Relaxed structures from a DFT study of B at the Σ5 (210)[001] symmetric tilt grain boundary in fcc Rh

They can include metastable forms and reference structures, such as a clean host or a free molecule. Learned potentials proposed many of the starting structures, and made any amorphous part.

A periodic cell (BRh150), relaxed in r2SCAN with the first 25 atoms held:
151
Lattice="9.5015 -4.2492 0 0 8.4984 0 0 0 26.248" pbc="T T T"
Rh 6.651 -1.635 1.146
Rh 0.95 2.614 1.146
Rh 4.751 2.614 1.146
Rh 8.551 2.614 1.146
Rh 2.85 6.863 1.146
Rh 8.551 -3.368 1.787
Rh 2.85 0.881 1.787
Rh 6.651 0.881 1.787
Rh 0.95 5.13 1.787
Rh 4.751 5.13 1.787
Rh 8.551 -3.421 24.378
Rh 2.85 0.828 24.378
Rh 6.651 0.828 24.378
Rh 0.95 5.077 24.378
Rh 4.751 5.077 24.378
Rh 6.651 -1.704 25.025
Rh 0.95 2.545 25.025
Rh 4.751 2.545 25.025
Rh 8.551 2.545 25.025
Rh 2.85 6.794 25.025
Rh 0.95 0.021 26.214
Rh 4.751 0.021 26.214
Rh 8.551 0.021 26.214
Rh 2.85 4.27 26.214
Rh 6.651 4.27 26.214
Rh 4.75 -0.82 2.688
Rh 8.551 -0.82 2.688
Rh 2.851 3.429 2.688
Rh 6.651 3.431 2.686
Rh 0.95 7.68 2.685
Rh 6.65 -2.544 3.572
Rh 0.95 1.706 3.572
Rh 4.751 1.705 3.57
Rh 8.551 1.705 3.568
Rh 2.85 5.955 3.57
Rh 2.85 0.021 4.37
Rh 6.65 0.02 4.369
Rh 0.95 4.269 4.369
Rh 4.75 4.27 4.37
Rh 8.551 4.271 4.367
Rh 4.75 -1.686 5.237
Rh 8.551 -1.686 5.238
Rh 2.85 2.564 5.237
Rh 6.649 2.566 5.233
Rh 0.951 6.815 5.233
Rh 0.951 0.868 6.114
Rh 4.752 0.868 6.11
Rh 8.551 0.871 6.099
Rh 2.849 5.117 6.11
Rh 6.65 5.117 6.114
Rh 2.85 -0.822 6.9
Rh 6.651 -0.824 6.899
Rh 0.95 3.426 6.899
Rh 4.75 3.427 6.9
Rh 8.551 3.432 6.891
Rh 8.552 -2.523 7.784
Rh 2.85 1.726 7.78
Rh 6.654 1.73 7.771
Rh 0.948 5.979 7.771
Rh 4.751 5.975 7.78
Rh 0.95 0.023 8.647
Rh 4.749 0.02 8.64
Rh 8.551 0.032 8.627
Rh 2.852 4.27 8.639
Rh 6.651 4.272 8.647
Rh 6.648 -1.663 9.449
Rh 0.952 2.586 9.449
Rh 4.751 2.586 9.443
Rh 8.551 2.583 9.427
Rh 2.849 6.835 9.443
Rh 8.551 -3.403 10.346
Rh 2.854 0.855 10.329
Rh 6.64 0.872 10.307
Rh 0.961 5.122 10.306
Rh 4.747 5.104 10.329
Rh 8.552 -0.88 11.161
Rh 4.745 -0.849 11.216
Rh 2.855 3.4 11.216
Rh 6.64 3.401 11.234
Rh 0.962 7.651 11.234
Rh 6.631 -2.586 11.896
Rh 0.969 1.663 11.896
Rh 4.743 1.686 11.888
Rh 8.552 1.738 11.876
Rh 2.857 5.936 11.888
B 8.552 -0.092 13.083
Rh 2.865 -0.044 13.087
Rh 6.506 -0.04 13.083
Rh 1.097 4.21 13.083
Rh 4.738 4.205 13.087
Rh 8.553 4.216 13.087
Rh 6.633 -2.616 14.269
Rh 0.968 1.633 14.269
Rh 4.742 1.656 14.281
Rh 8.552 1.717 14.291
Rh 2.859 5.905 14.281
Rh 4.747 -0.876 14.947
Rh 2.856 3.373 14.947
Rh 6.639 3.375 14.931
Rh 0.964 7.624 14.931
Rh 8.552 -0.907 15
Rh 8.551 -3.434 15.819
Rh 2.853 0.824 15.835
Rh 4.748 5.073 15.835
Rh 6.64 0.841 15.858
Rh 0.961 5.091 15.858
Rh 6.649 -1.698 16.714
Rh 8.551 2.548 16.74
Rh 0.952 2.551 16.714
Rh 4.751 2.551 16.721
Rh 2.85 6.8 16.721
Rh 0.95 -0.014 17.518
Rh 4.75 -0.017 17.524
Rh 8.552 -0.005 17.537
Rh 2.853 4.233 17.524
Rh 6.652 4.235 17.518
Rh 8.552 -2.563 18.381
Rh 2.85 1.686 18.385
Rh 6.653 1.691 18.394
Rh 0.948 5.94 18.395
Rh 4.751 5.936 18.385
Rh 2.851 -0.866 19.265
Rh 6.651 -0.867 19.265
Rh 0.95 3.382 19.265
Rh 4.75 3.383 19.265
Rh 8.551 3.388 19.275
Rh 0.951 0.821 20.049
Rh 6.651 5.07 20.049
Rh 4.752 0.821 20.052
Rh 8.552 0.823 20.063
Rh 2.85 5.07 20.052
Rh 4.751 -1.732 20.93
Rh 8.552 -1.733 20.929
Rh 2.852 2.517 20.93
Rh 6.65 2.518 20.934
Rh 0.952 6.768 20.934
Rh 2.85 -0.031 21.797
Rh 6.651 -0.031 21.798
Rh 0.95 4.218 21.798
Rh 4.751 4.219 21.797
Rh 8.551 4.22 21.8
Rh 6.651 -2.597 22.591
Rh 0.951 1.652 22.591
Rh 4.752 1.652 22.592
Rh 8.552 1.652 22.594
Rh 2.851 5.901 22.592
Rh 4.751 -0.871 23.48
Rh 8.552 -0.872 23.48
Rh 2.852 3.378 23.48
Rh 6.651 3.38 23.482
Rh 0.951 7.629 23.483

A periodic cell (BRh150), relaxed in r2SCAN with the first 25 atoms held:
151
Lattice="9.5015 -4.2492 0 0 8.4984 0 0 0 26.248" pbc="T T T"
Rh 6.651 -1.635 1.146
Rh 0.95 2.614 1.146
Rh 4.751 2.614 1.146
Rh 8.551 2.614 1.146
Rh 2.85 6.863 1.146
Rh 8.551 -3.368 1.787
Rh 2.85 0.881 1.787
Rh 6.651 0.881 1.787
Rh 0.95 5.13 1.787
Rh 4.751 5.13 1.787
Rh 8.551 -3.421 24.378
Rh 2.85 0.828 24.378
Rh 6.651 0.828 24.378
Rh 0.95 5.077 24.378
Rh 4.751 5.077 24.378
Rh 6.651 -1.704 25.025
Rh 0.95 2.545 25.025
Rh 4.751 2.545 25.025
Rh 8.551 2.545 25.025
Rh 2.85 6.794 25.025
Rh 0.95 0.021 26.214
Rh 4.751 0.021 26.214
Rh 8.551 0.021 26.214
Rh 2.85 4.27 26.214
Rh 6.651 4.27 26.214
Rh 4.751 -0.817 2.689
Rh 8.551 -0.817 2.688
Rh 2.851 3.433 2.689
Rh 6.652 3.433 2.69
Rh 0.95 7.682 2.69
Rh 6.65 -2.54 3.575
Rh 0.951 1.71 3.575
Rh 4.751 1.71 3.574
Rh 8.551 1.71 3.575
Rh 2.85 5.96 3.574
Rh 2.851 0.027 4.374
Rh 6.649 0.027 4.371
Rh 0.951 4.276 4.371
Rh 4.749 4.276 4.374
Rh 8.551 4.277 4.374
Rh 4.75 -1.678 5.241
Rh 8.551 -1.677 5.239
Rh 2.851 2.572 5.24
Rh 6.649 2.573 5.241
Rh 0.952 6.822 5.241
Rh 0.951 0.877 6.12
Rh 4.752 0.878 6.12
Rh 8.552 0.881 6.106
Rh 2.851 5.127 6.12
Rh 6.652 5.126 6.12
Rh 2.851 -0.811 6.907
Rh 6.651 -0.81 6.905
Rh 0.95 3.439 6.905
Rh 4.751 3.438 6.907
Rh 8.552 3.437 6.905
Rh 8.553 -2.507 7.785
Rh 2.852 1.739 7.787
Rh 6.654 1.74 7.788
Rh 0.949 5.988 7.787
Rh 4.751 5.989 7.787
Rh 8.553 0.037 8.636
Rh 0.951 0.035 8.656
Rh 4.757 0.034 8.652
Rh 2.846 4.283 8.652
Rh 6.652 4.285 8.656
Rh 6.653 -1.647 9.447
Rh 0.95 2.602 9.447
Rh 4.754 2.6 9.454
Rh 8.552 2.599 9.455
Rh 2.849 6.849 9.454
Rh 8.552 -3.378 10.32
Rh 2.862 0.871 10.327
Rh 6.659 0.876 10.34
Rh 0.944 5.125 10.341
Rh 4.741 5.12 10.327
Rh 4.744 -0.827 11.239
Rh 2.859 3.422 11.239
Rh 6.645 3.415 11.242
Rh 0.958 7.664 11.242
Rh 8.552 -0.828 11.289
Rh 6.627 -2.55 11.882
Rh 0.976 1.699 11.882
Rh 4.751 1.701 11.895
Rh 8.552 1.722 11.903
Rh 2.852 5.95 11.895
B 8.554 -1.982 13.074
Rh 2.848 0.004 13.085
Rh 6.613 0.012 13.088
Rh 0.992 4.261 13.088
Rh 4.757 4.251 13.085
Rh 8.554 4.336 13.086
Rh 6.63 -2.592 14.287
Rh 0.972 1.657 14.288
Rh 4.75 1.655 14.274
Rh 8.552 1.677 14.264
Rh 2.852 5.904 14.274
Rh 4.745 -0.863 14.925
Rh 8.552 -0.864 14.877
Rh 2.86 3.386 14.926
Rh 6.648 3.38 14.919
Rh 0.957 7.629 14.919
Rh 8.552 -3.417 15.845
Rh 2.859 0.833 15.834
Rh 6.659 0.838 15.824
Rh 0.944 5.088 15.824
Rh 4.744 5.082 15.834
Rh 6.653 -1.689 16.718
Rh 0.949 2.56 16.718
Rh 4.754 2.557 16.709
Rh 8.552 2.555 16.708
Rh 2.849 6.806 16.709
Rh 0.952 -0.01 17.508
Rh 4.757 -0.01 17.511
Rh 8.552 -0.007 17.53
Rh 2.847 4.239 17.511
Rh 6.652 4.24 17.508
Rh 8.552 -2.553 18.381
Rh 2.852 1.694 18.378
Rh 6.654 1.694 18.378
Rh 0.949 5.943 18.378
Rh 4.751 5.943 18.379
Rh 2.851 -0.861 19.257
Rh 6.652 -0.859 19.26
Rh 0.951 3.39 19.259
Rh 4.751 3.389 19.256
Rh 8.552 3.388 19.259
Rh 0.952 0.825 20.043
Rh 4.752 0.826 20.042
Rh 2.851 5.075 20.042
Rh 6.652 5.074 20.043
Rh 8.553 0.83 20.058
Rh 4.751 -1.728 20.926
Rh 8.552 -1.727 20.928
Rh 2.852 2.521 20.926
Rh 6.65 2.523 20.926
Rh 0.953 6.772 20.926
Rh 2.852 -0.027 21.793
Rh 6.65 -0.027 21.796
Rh 0.952 4.222 21.796
Rh 4.75 4.222 21.793
Rh 8.552 4.223 21.792
Rh 6.651 -2.595 22.587
Rh 0.952 1.654 22.588
Rh 4.752 1.655 22.588
Rh 8.552 1.655 22.587
Rh 2.851 5.904 22.588
Rh 4.751 -0.869 23.478
Rh 8.552 -0.87 23.479
Rh 2.852 3.38 23.478
Rh 6.652 3.38 23.478
Rh 0.95 7.629 23.478

A periodic cell (BRh150), relaxed in r2SCAN with the first 25 atoms held:
151
Lattice="9.5015 -4.2492 0 0 8.4984 0 0 0 26.248" pbc="T T T"
Rh 6.651 -1.635 1.146
Rh 0.95 2.614 1.146
Rh 4.751 2.614 1.146
Rh 8.551 2.614 1.146
Rh 2.85 6.863 1.146
Rh 8.551 -3.368 1.787
Rh 2.85 0.881 1.787
Rh 6.651 0.881 1.787
Rh 0.95 5.13 1.787
Rh 4.751 5.13 1.787
Rh 8.551 -3.421 24.378
Rh 2.85 0.828 24.378
Rh 6.651 0.828 24.378
Rh 0.95 5.077 24.378
Rh 4.751 5.077 24.378
Rh 6.651 -1.704 25.025
Rh 0.95 2.545 25.025
Rh 4.751 2.545 25.025
Rh 8.551 2.545 25.025
Rh 2.85 6.794 25.025
Rh 0.95 0.021 26.214
Rh 4.751 0.021 26.214
Rh 8.551 0.021 26.214
Rh 2.85 4.27 26.214
Rh 6.651 4.27 26.214
Rh 4.751 -0.816 2.687
Rh 8.551 -0.816 2.688
Rh 2.851 3.433 2.688
Rh 6.651 3.434 2.687
Rh 0.95 7.684 2.686
Rh 6.651 -2.538 3.572
Rh 0.95 1.712 3.573
Rh 4.751 1.711 3.572
Rh 8.551 1.712 3.57
Rh 2.851 5.961 3.571
Rh 2.85 0.029 4.37
Rh 6.651 0.028 4.37
Rh 0.95 4.278 4.368
Rh 4.75 4.278 4.37
Rh 8.551 4.278 4.37
Rh 4.75 -1.675 5.236
Rh 8.55 -1.676 5.237
Rh 2.85 2.573 5.238
Rh 6.651 2.574 5.236
Rh 0.95 6.825 5.234
Rh 0.95 0.879 6.116
Rh 4.752 0.88 6.115
Rh 8.55 0.881 6.111
Rh 2.852 5.13 6.111
Rh 6.651 5.129 6.115
Rh 2.851 -0.808 6.901
Rh 6.65 -0.809 6.899
Rh 0.95 3.442 6.894
Rh 4.752 3.44 6.899
Rh 8.551 3.442 6.901
Rh 8.552 -2.505 7.78
Rh 2.851 1.744 7.78
Rh 6.652 1.744 7.78
Rh 0.951 5.997 7.766
Rh 4.751 5.993 7.78
Rh 4.751 0.038 8.649
Rh 8.549 0.042 8.64
Rh 2.854 4.291 8.64
Rh 6.651 4.288 8.649
Rh 0.95 0.04 8.651
Rh 6.65 -1.645 9.445
Rh 0.95 2.609 9.433
Rh 4.752 2.604 9.445
Rh 8.551 2.607 9.446
Rh 2.851 6.857 9.446
Rh 8.547 -3.369 10.331
Rh 2.855 0.88 10.331
Rh 6.648 0.881 10.33
Rh 0.95 5.146 10.294
Rh 4.753 5.13 10.33
Rh 4.749 -0.823 11.234
Rh 8.546 -0.824 11.214
Rh 2.857 3.425 11.214
Rh 6.654 3.426 11.234
Rh 0.95 7.681 11.241
Rh 6.652 -2.536 11.892
Rh 0.95 1.723 11.859
Rh 4.751 1.714 11.892
Rh 8.556 1.7 11.881
Rh 2.846 5.95 11.881
Rh 6.636 -0.004 13.045
Rh 4.769 4.245 13.046
Rh 0.951 4.326 12.951
Rh 2.877 -0.053 13.088
Rh 8.526 4.196 13.088
Rh 0.951 1.505 14.199
Rh 6.632 -2.652 14.264
Rh 4.771 1.597 14.264
Rh 8.515 1.674 14.265
Rh 2.886 5.923 14.265
B 0.951 3.45 14.816
Rh 4.776 -0.893 14.919
Rh 8.419 -0.883 14.883
Rh 2.985 3.366 14.881
Rh 6.628 3.357 14.919
Rh 0.951 7.583 14.939
Rh 8.531 -3.462 15.821
Rh 2.871 0.787 15.821
Rh 6.654 0.826 15.846
Rh 4.748 5.075 15.846
Rh 0.95 5.173 15.892
Rh 6.655 -1.724 16.715
Rh 0.95 2.506 16.736
Rh 4.747 2.526 16.715
Rh 8.537 2.537 16.728
Rh 2.865 6.786 16.729
Rh 0.95 -0.033 17.51
Rh 4.756 -0.029 17.523
Rh 8.537 -0.023 17.537
Rh 2.865 4.226 17.536
Rh 6.647 4.22 17.522
Rh 8.549 -2.575 18.378
Rh 2.853 1.674 18.377
Rh 6.65 1.682 18.393
Rh 0.95 5.93 18.417
Rh 4.752 5.931 18.393
Rh 2.852 -0.873 19.273
Rh 6.651 -0.876 19.262
Rh 0.951 3.374 19.258
Rh 4.75 3.373 19.262
Rh 8.55 3.377 19.272
Rh 0.951 0.812 20.046
Rh 6.652 5.063 20.05
Rh 4.75 0.813 20.05
Rh 8.553 0.814 20.058
Rh 2.85 5.063 20.058
Rh 4.752 -1.738 20.934
Rh 8.552 -1.74 20.929
Rh 2.851 2.509 20.929
Rh 6.65 2.511 20.933
Rh 0.951 6.765 20.941
Rh 2.85 -0.035 21.8
Rh 6.651 -0.037 21.797
Rh 0.95 4.211 21.796
Rh 4.751 4.213 21.797
Rh 8.552 4.215 21.799
Rh 6.651 -2.601 22.591
Rh 0.951 1.648 22.59
Rh 4.751 1.648 22.591
Rh 8.552 1.647 22.594
Rh 2.851 5.896 22.594
Rh 4.751 -0.873 23.481
Rh 8.552 -0.875 23.479
Rh 2.85 3.375 23.479
Rh 6.652 3.376 23.48
Rh 0.951 7.628 23.485

A periodic cell (BRh150), relaxed in r2SCAN with the first 25 atoms held:
151
Lattice="9.5015 -4.2492 0 0 8.4984 0 0 0 26.248" pbc="T T T"
Rh 6.651 -1.635 1.146
Rh 0.95 2.614 1.146
Rh 4.751 2.614 1.146
Rh 8.551 2.614 1.146
Rh 2.85 6.863 1.146
Rh 8.551 -3.368 1.787
Rh 2.85 0.881 1.787
Rh 6.651 0.881 1.787
Rh 0.95 5.13 1.787
Rh 4.751 5.13 1.787
Rh 8.551 -3.421 24.378
Rh 2.85 0.828 24.378
Rh 6.651 0.828 24.378
Rh 0.95 5.077 24.378
Rh 4.751 5.077 24.378
Rh 6.651 -1.704 25.025
Rh 0.95 2.545 25.025
Rh 4.751 2.545 25.025
Rh 8.551 2.545 25.025
Rh 2.85 6.794 25.025
Rh 0.95 0.021 26.214
Rh 4.751 0.021 26.214
Rh 8.551 0.021 26.214
Rh 2.85 4.27 26.214
Rh 6.651 4.27 26.214
Rh 4.751 -0.818 2.686
Rh 8.552 -0.82 2.688
Rh 2.85 3.429 2.688
Rh 6.652 3.431 2.687
Rh 0.95 7.682 2.683
Rh 6.651 -2.543 3.571
Rh 0.95 1.706 3.572
Rh 4.751 1.706 3.571
Rh 8.552 1.705 3.568
Rh 2.85 5.954 3.568
Rh 2.85 0.023 4.368
Rh 6.65 0.022 4.369
Rh 0.95 4.269 4.369
Rh 4.751 4.271 4.369
Rh 8.551 4.272 4.368
Rh 4.751 -1.682 5.233
Rh 8.551 -1.685 5.238
Rh 2.85 2.565 5.237
Rh 6.65 2.567 5.233
Rh 0.95 6.822 5.226
Rh 0.95 0.87 6.117
Rh 4.751 0.871 6.112
Rh 8.553 0.872 6.103
Rh 2.85 5.121 6.103
Rh 6.652 5.12 6.112
Rh 2.852 -0.817 6.892
Rh 6.651 -0.82 6.902
Rh 0.95 3.431 6.904
Rh 4.751 3.43 6.902
Rh 8.55 3.433 6.893
Rh 0.951 5.985 7.748
Rh 8.548 -2.522 7.788
Rh 2.856 1.727 7.788
Rh 6.651 1.736 7.773
Rh 4.752 5.985 7.773
Rh 4.755 0.024 8.642
Rh 8.537 0.031 8.626
Rh 2.866 4.28 8.626
Rh 6.647 4.274 8.642
Rh 0.95 0.019 8.657
Rh 6.654 -1.67 9.448
Rh 0.951 2.556 9.419
Rh 4.749 2.579 9.448
Rh 8.537 2.589 9.437
Rh 2.866 6.838 9.437
Rh 8.529 -3.413 10.344
Rh 2.872 0.837 10.344
Rh 6.653 0.875 10.318
Rh 4.749 5.124 10.319
Rh 0.951 5.226 10.271
Rh 4.771 -0.846 11.247
Rh 6.632 3.403 11.246
Rh 0.951 7.632 11.234
Rh 8.415 -0.836 11.276
Rh 2.988 3.414 11.276
B 0.951 3.498 11.324
Rh 6.629 -2.596 11.906
Rh 4.774 1.653 11.906
Rh 8.518 1.723 11.907
Rh 2.885 5.973 11.907
Rh 0.95 1.563 11.964
Rh 2.87 -0.035 13.093
Rh 6.631 -0.013 13.13
Rh 4.774 4.235 13.13
Rh 8.535 4.213 13.094
Rh 0.951 4.282 13.221
Rh 6.654 -2.589 14.281
Rh 0.95 1.663 14.317
Rh 4.749 1.66 14.281
Rh 8.555 1.65 14.286
Rh 2.846 5.9 14.286
Rh 4.748 -0.868 14.932
Rh 6.656 3.381 14.932
Rh 0.951 7.633 14.927
Rh 8.547 -0.867 14.953
Rh 2.857 3.382 14.952
Rh 8.547 -3.416 15.839
Rh 2.855 0.833 15.839
Rh 6.648 0.835 15.836
Rh 4.754 5.084 15.836
Rh 0.95 5.101 15.873
Rh 6.65 -1.695 16.721
Rh 0.95 2.559 16.733
Rh 4.752 2.554 16.721
Rh 8.551 2.556 16.719
Rh 2.851 6.805 16.719
Rh 0.951 -0.012 17.517
Rh 4.752 -0.013 17.518
Rh 8.549 -0.009 17.526
Rh 2.854 4.24 17.526
Rh 6.651 4.237 17.518
Rh 8.551 -2.557 18.388
Rh 2.851 1.692 18.388
Rh 6.652 1.692 18.387
Rh 0.95 5.945 18.402
Rh 4.75 5.941 18.387
Rh 2.852 -0.862 19.265
Rh 6.651 -0.864 19.267
Rh 0.95 3.388 19.272
Rh 4.751 3.385 19.266
Rh 8.55 3.387 19.265
Rh 0.951 0.823 20.048
Rh 4.752 0.823 20.048
Rh 6.651 5.072 20.049
Rh 8.55 0.825 20.053
Rh 2.853 5.074 20.053
Rh 4.751 -1.729 20.932
Rh 8.552 -1.73 20.931
Rh 2.851 2.52 20.931
Rh 6.652 2.52 20.932
Rh 0.951 6.771 20.934
Rh 2.85 -0.028 21.798
Rh 6.651 -0.028 21.798
Rh 0.95 4.222 21.8
Rh 4.751 4.221 21.798
Rh 8.552 4.221 21.798
Rh 6.651 -2.596 22.591
Rh 0.951 1.654 22.591
Rh 4.751 1.654 22.591
Rh 8.552 1.654 22.593
Rh 2.851 5.904 22.593
Rh 4.751 -0.869 23.481
Rh 8.552 -0.869 23.481
Rh 2.851 3.38 23.481
Rh 6.651 3.38 23.481
Rh 0.95 7.63 23.482

A periodic cell (BRh150), relaxed in r2SCAN with the first 25 atoms held:
151
Lattice="9.5015 -4.2492 0 0 8.4984 0 0 0 26.248" pbc="T T T"
Rh 6.651 -1.635 1.146
Rh 0.95 2.614 1.146
Rh 4.751 2.614 1.146
Rh 8.551 2.614 1.146
Rh 2.85 6.863 1.146
Rh 8.551 -3.368 1.787
Rh 2.85 0.881 1.787
Rh 6.651 0.881 1.787
Rh 0.95 5.13 1.787
Rh 4.751 5.13 1.787
Rh 8.551 -3.421 24.378
Rh 2.85 0.828 24.378
Rh 6.651 0.828 24.378
Rh 0.95 5.077 24.378
Rh 4.751 5.077 24.378
Rh 6.651 -1.704 25.025
Rh 0.95 2.545 25.025
Rh 4.751 2.545 25.025
Rh 8.551 2.545 25.025
Rh 2.85 6.794 25.025
Rh 0.95 0.021 26.214
Rh 4.751 0.021 26.214
Rh 8.551 0.021 26.214
Rh 2.85 4.27 26.214
Rh 6.651 4.27 26.214
Rh 4.751 -0.805 2.69
Rh 8.552 -0.805 2.691
Rh 2.851 3.444 2.689
Rh 6.651 3.446 2.688
Rh 0.951 7.695 2.688
Rh 6.65 -2.519 3.578
Rh 0.951 1.73 3.578
Rh 4.75 1.73 3.575
Rh 8.551 1.731 3.572
Rh 2.851 5.979 3.575
Rh 2.851 0.052 4.374
Rh 6.65 0.052 4.373
Rh 0.951 4.301 4.373
Rh 4.75 4.302 4.374
Rh 8.551 4.302 4.373
Rh 4.75 -1.644 5.246
Rh 8.551 -1.644 5.245
Rh 2.851 2.605 5.246
Rh 6.649 2.607 5.239
Rh 0.952 6.857 5.239
Rh 0.95 0.918 6.125
Rh 4.752 0.921 6.122
Rh 8.552 0.922 6.107
Rh 2.85 5.17 6.122
Rh 6.652 5.167 6.125
Rh 2.849 -0.763 6.909
Rh 6.653 -0.762 6.904
Rh 0.949 3.487 6.904
Rh 4.752 3.487 6.909
Rh 8.552 3.484 6.902
Rh 8.552 -2.459 7.794
Rh 2.848 1.795 7.794
Rh 6.657 1.795 7.787
Rh 0.945 6.044 7.787
Rh 4.754 6.044 7.794
Rh 8.552 0.103 8.646
Rh 0.944 0.098 8.666
Rh 4.751 0.101 8.652
Rh 6.658 4.347 8.667
Rh 2.85 4.35 8.652
Rh 6.657 -1.581 9.448
Rh 0.945 2.669 9.448
Rh 4.755 2.671 9.451
Rh 8.552 2.675 9.458
Rh 2.847 6.92 9.451
Rh 2.835 0.945 10.343
Rh 6.65 0.958 10.335
Rh 0.951 5.208 10.335
Rh 4.767 5.195 10.344
Rh 8.551 -3.3 10.364
Rh 4.74 -0.755 11.219
Rh 8.553 -0.715 11.2
Rh 2.862 3.494 11.219
Rh 6.65 3.505 11.261
Rh 0.952 7.753 11.26
Rh 6.647 -2.408 11.932
Rh 0.957 1.84 11.931
Rh 4.729 1.793 11.891
Rh 8.553 1.822 11.915
Rh 2.874 6.043 11.892
Rh 6.511 0.11 12.987
Rh 1.09 4.36 12.985
Rh 2.882 -0.048 13.093
Rh 4.719 4.199 13.095
Rh 8.552 4.31 13.108
Rh 8.551 -1.393 13.796
Rh 6.507 -2.808 14.3
Rh 1.093 1.441 14.301
Rh 8.55 1.489 14.279
Rh 4.727 1.566 14.289
Rh 2.872 5.814 14.289
Rh 4.766 -0.956 14.905
Rh 2.834 3.293 14.907
Rh 6.64 3.25 14.92
Rh 0.962 7.499 14.92
B 8.548 -0.289 15.473
Rh 8.552 -3.484 15.779
Rh 6.641 0.725 15.826
Rh 0.958 4.975 15.826
Rh 2.886 0.735 15.877
Rh 4.714 4.984 15.878
Rh 6.655 -1.793 16.69
Rh 0.945 2.456 16.69
Rh 4.739 2.478 16.726
Rh 8.551 2.479 16.695
Rh 2.862 6.726 16.725
Rh 0.943 -0.094 17.504
Rh 4.774 -0.098 17.526
Rh 8.551 -0.105 17.527
Rh 2.827 4.152 17.527
Rh 6.659 4.155 17.504
Rh 8.551 -2.636 18.366
Rh 2.848 1.62 18.392
Rh 6.651 1.627 18.389
Rh 0.949 5.876 18.389
Rh 4.752 5.87 18.392
Rh 2.847 -0.921 19.262
Rh 6.663 -0.92 19.255
Rh 0.938 3.329 19.255
Rh 4.754 3.329 19.262
Rh 8.551 3.323 19.254
Rh 0.946 0.773 20.044
Rh 4.748 0.771 20.042
Rh 2.853 5.021 20.042
Rh 6.654 5.022 20.044
Rh 8.552 0.788 20.087
Rh 4.751 -1.768 20.928
Rh 8.551 -1.768 20.924
Rh 2.851 2.481 20.928
Rh 6.651 2.481 20.929
Rh 0.951 6.73 20.929
Rh 2.851 -0.057 21.795
Rh 6.649 -0.06 21.797
Rh 0.951 4.19 21.796
Rh 4.749 4.192 21.796
Rh 8.551 4.193 21.793
Rh 6.649 -2.618 22.588
Rh 0.952 1.631 22.589
Rh 4.753 1.63 22.59
Rh 8.552 1.635 22.601
Rh 2.849 5.88 22.59
Rh 4.75 -0.884 23.479
Rh 8.552 -0.887 23.478
Rh 2.852 3.365 23.479
Rh 6.65 3.367 23.477
Rh 0.952 7.615 23.478
